Relaxed structures from a DFT study of the (311) twin boundary in rutile SnO2

They can include metastable forms and reference structures, such as a clean host or a free molecule. Learned potentials proposed many of the starting structures, and made any amorphous part.

One form of the boundary (88 O and 44 Sn atoms), relaxed in r2SCAN:
132
Lattice="5.7357 0 0 0.3775 9.2813 0 2.589 4.3825 30.2358" pbc="T T T"
Sn 0 0 0
O 5.639 2.057 0.187
O 3.333 6.957 0.311
Sn 4.997 5.79 0.653
O 0.918 4.621 1.066
O 4.074 0.227 1.203
Sn 3.978 2.282 1.391
O 3.796 4.336 1.464
O 1.558 9.202 1.692
Sn 3.244 8.067 2.047
O 4.928 6.902 2.388
O 2.264 2.492 2.516
Sn 2.134 4.536 2.688
O 2.068 6.601 2.932
O 5.157 2.241 3.088
Sn 1.093 1.074 3.421
O 3.152 9.203 3.764
O 0.539 4.782 4.016
Sn 6.106 6.839 4.071
O 3.407 4.431 4.268
O 6.04 8.894 4.305
Sn 5.066 3.321 4.903
O 4.376 7.063 5.135
O 1.014 2.185 5.162
Sn 4.358 9.111 5.451
O 3.846 1.846 5.662
O 1.538 6.807 5.813
Sn 3.157 5.623 5.857
O 4.739 4.499 6.57
O 2.675 9.277 6.592
Sn 2.155 2.08 6.899
O 2.155 4.155 6.991
O 5.332 8.626 7.243
Sn 1.518 7.95 7.545
O 3.315 6.444 7.89
O 6.308 1.726 7.957
Sn 3.585 4.376 8.44
O 3.514 2.326 8.496
O 6.207 6.673 8.703
Sn 4.477 7.825 8.989
O 2.629 8.655 9.219
O 5.226 4.083 9.54
Sn 5.254 1.988 9.579
O 5.625 9.219 9.936
O 2.309 4.463 10.025
Sn 6.33 5.552 10.416
O 4.546 6.606 10.666
O 1.186 1.785 10.84
Sn 1.654 9.034 11.034
O 4.065 2.102 11.31
O 1.712 6.985 11.313
Sn 2.385 3.231 11.698
O 6.453 4.387 12.102
O 3.368 8.803 12.155
Sn 3.443 6.739 12.403
O 3.567 4.682 12.587
O 6.225 9.111 12.721
Sn 4.548 10.257 13.044
O 2.493 2.113 13.432
O 5.139 6.525 13.56
Sn 5.242 4.464 13.768
O 5.357 2.411 13.929
O 2.278 6.832 14.089
Sn 6.32 7.974 14.434
O 4.635 9.119 14.779
O 6.923 4.245 14.95
Sn 1.295 2.191 15.118
O 1.779 9.419 15.286
O 4.067 4.545 15.457
Sn 2.382 5.69 15.802
O 6.425 6.832 16.147
O 3.345 11.253 16.307
Sn 3.46 9.2 16.468
O 3.563 7.139 16.675
O 6.209 11.551 16.804
Sn 4.155 3.407 17.192
O 2.478 4.553 17.515
O 5.135 8.982 17.649
Sn 5.259 6.925 17.833
O 5.334 4.861 18.081
O 2.249 9.277 18.134
Sn 6.317 10.433 18.538
O 6.99 6.679 18.923
O 4.637 11.562 18.926
Sn 7.049 4.63 19.202
O 7.517 11.879 19.396
O 4.156 7.057 19.569
Sn 2.372 8.112 19.82
O 6.393 9.201 20.211
O 3.077 4.445 20.299
O 3.476 9.58 20.695
Sn 3.448 11.676 20.657
O 6.074 5.009 21.016
Sn 4.225 5.838 21.247
O 2.496 6.991 21.532
O 5.188 11.338 21.74
Sn 5.117 9.288 21.796
O 5.387 7.22 22.345
O 2.394 11.938 22.279
Sn 7.184 5.714 22.691
O 3.37 5.037 22.993
O 6.547 9.508 23.245
Sn 6.547 11.584 23.337
O 6.027 4.387 23.644
O 3.963 9.165 23.666
O 7.165 6.856 24.422
Sn 5.546 8.04 24.379
O 4.857 11.817 24.574
Sn 4.344 4.552 24.785
O 4.327 6.601 25.101
O 7.689 11.479 25.073
Sn 3.637 10.343 25.333
O 2.662 4.77 25.931
O 5.296 9.233 25.968
Sn 2.596 6.825 26.165
O 8.163 8.882 26.219
O 5.551 4.461 26.472
Sn 7.609 12.59 26.815
O 3.545 11.423 27.148
O 6.634 7.063 27.304
Sn 6.568 9.128 27.548
O 6.438 11.171 27.72
O 3.774 6.762 27.848
Sn 5.458 5.597 28.188
O 7.145 4.462 28.544
O 4.907 9.328 28.772
Sn 4.724 11.382 28.845
O 4.628 13.436 29.033
O 7.784 9.043 29.17
Sn 3.705 7.874 29.583
O 5.369 6.707 29.925
O 3.063 11.607 30.049
